Cu7Pb (Fm-3m)

This crystal was modelled from Cu7Sn (Fm-3m; itself a constructed crystal) by replacing Sn by Pb.

Structure relaxed by r2SCAN in the program VASP. Also run on that structure: the hybrid HSE06 (VASP). Relaxed separately: the machine-learned potential SevenNet-0.

Computing times, on virtual CPUs of a shared Intel Xeon server
Method | k-points | One run
r2SCAN (VASP) | 9×9×9 | not given
r2SCAN (GPAW) | 9×9×9 | 2.5 min on 4 CPUs
r2SCAN-L (VASP) | 9×9×9 | not given
rSCAN (VASP) | 9×9×9 | not given
HSE06 (VASP) | 8×8×8 | not given
SevenNet-0 | n/a | under 1 s on 1 CPU
One run is the wall time to compute the 8-atom cell from scratch, at fixed geometry with those k-points, plus any analysis of its bands, orbitals and charges, which differs between methods. HSE06 (VASP) takes its exact exchange from every second k-point along each axis.

HSE06 tends to make a metal's bands too wide and its moments too large, so a GGA is often nearer to measurement. The density of states is a broadened average over interpolated bands, and can be 20% or more from the value at the Fermi level itself.

Property | Method and value
Formation energy (eV/atom) | r2SCAN gives 0.194, SevenNet-0 gives 0.222
Volume per atom (Å³) | r2SCAN gives 13.30, SevenNet-0 gives 14.03
Bulk modulus (GPa) | r2SCAN gives 128, SevenNet-0 gives 104
Density of states at E_F (states/eV per atom) | r2SCAN gives 0.28, HSE06 gives 0.22
Shear modulus (GPa) | r2SCAN gives 36, SevenNet-0 gives 27
Debye temperature from elasticity (K) | r2SCAN gives 268, SevenNet-0 gives 233

It has no band gap in r2SCAN, and the states at the Fermi level are mainly Cu d and Cu p. It has none in HSE06 either. The tight-binding model GFN1-xTB disagrees on the volume per atom, giving 15.53 Å³. Local-orbital vdW-DF2 in the program SIESTA disagrees on the volume per atom, giving 15.10 Å³.

At 0 K, SevenNet-0 finds no imaginary vibration in a supercell of 64 atoms. In r2SCAN it is unstable against its elements.

data_Cu7Pb
_symmetry_space_group_name_H-M 'Fm-3m'
_symmetry_Int_Tables_number 225
_cell_length_a 7.522
_cell_length_b 7.522
_cell_length_c 7.522
_cell_angle_alpha 90
_cell_angle_beta 90
_cell_angle_gamma 90
loop_
_atom_site_label
_atom_site_fract_x
_atom_site_fract_y
_atom_site_fract_z
Cu1 0 0 0
Cu2 0 0.25 0.25
Pb1 0 0 0.5